Relaxed structures from a DFT study of the gas-phase ligand exchange BCl3 + BH3 → BHCl2 + BH2Cl

They can include metastable forms and fragments. Learned potentials proposed many of the starting structures.

An intermediate (2 B, 3 Cl and 3 H atoms, singlet), relaxed in ωB97X-D3(BJ):
8
pbc="F F F"
Cl -0.006 -0.448 1.588
B 0.231 -0.854 -0.278
Cl -1.042 -1.923 -0.901
Cl 1.925 -1.191 -0.683
B -0.271 0.998 0.345
H -0.031 0.351 -0.777
H -1.424 1.284 0.279
H 0.618 1.785 0.427
